Relaxed point defects in Zr5Al3C (P63/mcm)

Each is one defect in a periodic cell, named by the atoms that it adds and removes. Nearby atoms may have rearranged, and its site needn't be the most stable one. Unless it was free, the lattice is the bulk crystal's, which may come from another functional.

One interstitial O atom (Al24C8OZr40), relaxed in r2SCAN with the lattice free:
73
Lattice="-8.2669 0.0103 -5.6993 16.5536 0.0005 -0.0269 -0.0003 -14.3207 0.0258" pbc="T T T"
Zr -0.173 -9.476 -5.679
Zr 8.299 -4.761 -5.705
Zr 4.314 -11.962 -5.608
Zr -4.161 -2.303 -5.632
Al -6.602 -11.451 -4.687
Zr -5.074 -8.72 -4.397
Al -2.432 -4.275 -4.381
Al 5.749 -4.229 -4.402
Zr 10.122 -14.287 -4.288
Zr -0.934 -12.701 -4.297
Zr 7.375 -12.706 -4.302
Zr -2.3 -7.154 -4.291
Al 9.018 -7.151 -4.306
Al 0.839 -7.128 -4.303
Zr 5.969 -7.132 -4.338
Zr -5.079 -5.558 -4.304
Zr 3.206 -5.536 -4.315
Al 9.936 -2.854 -4.267
Zr -0.95 -1.571 -4.276
Zr 7.364 -1.591 -4.288
Al 4.976 -0.057 -4.314
Zr 1.836 0.002 -4.275
Al 1.652 -11.414 -4.193
Al -2.489 -10.053 -4.215
Zr 3.25 -8.751 -4.171
Al 1.65 -2.872 -4.245
Al -3.401 -14.187 -4.099
Al 5.927 -10.026 -4.056
C 8.282 -14.3 -2.856
Zr 4.122 -11.999 -2.863
Zr -0.029 -9.447 -2.864
C -4.112 -7.074 -2.889
C 4.157 -7.112 -2.861
Zr 8.185 -4.712 -2.918
Zr -4.078 -2.421 -2.883
C -0.035 0.004 -2.875
Zr 12.066 -11.617 -2.798
Zr 8.734 -9.677 -2.817
Zr -0.027 -4.783 -2.842
Zr 4.159 -2.365 -2.844
O 11.098 -9.415 -2.419
Al -1.752 -11.407 -1.576
Al 6.641 -11.401 -1.57
Al 7.53 -7.203 -1.596
Al 10.729 -4.314 -1.551
Al 11.637 -14.26 -1.528
Zr 0.873 -12.714 -1.47
Zr 13.226 -8.775 -1.459
Zr 10.576 -7.259 -1.454
Zr 2.282 -7.134 -1.473
Zr 5.086 -5.541 -1.467
Zr 13.313 -5.544 -1.465
Zr -1.857 -14.309 -1.386
Al 3.288 -14.311 -1.384
Zr 6.421 -14.307 -1.421
Zr 9.195 -12.734 -1.406
Al 2.435 -10.057 -1.434
Zr 5.06 -8.737 -1.417
Al -0.873 -7.143 -1.389
Al 2.479 -4.25 -1.445
Al -1.669 -2.877 -1.364
Zr 0.91 -1.592 -1.429
Zr 9.192 -1.591 -1.437
Al 6.592 -2.861 -1.349
Al 10.661 -10.175 -0.758
Zr 8.328 -4.806 -0.068
Zr 12.308 -2.368 -0.104
C 8.266 -14.305 0.01
Zr 4.253 -11.921 -0.037
Zr 16.436 -9.539 -0.034
C 12.384 -7.182 -0.025
C 4.141 -7.118 -0.047
C -0.013 -0.003 -0.019
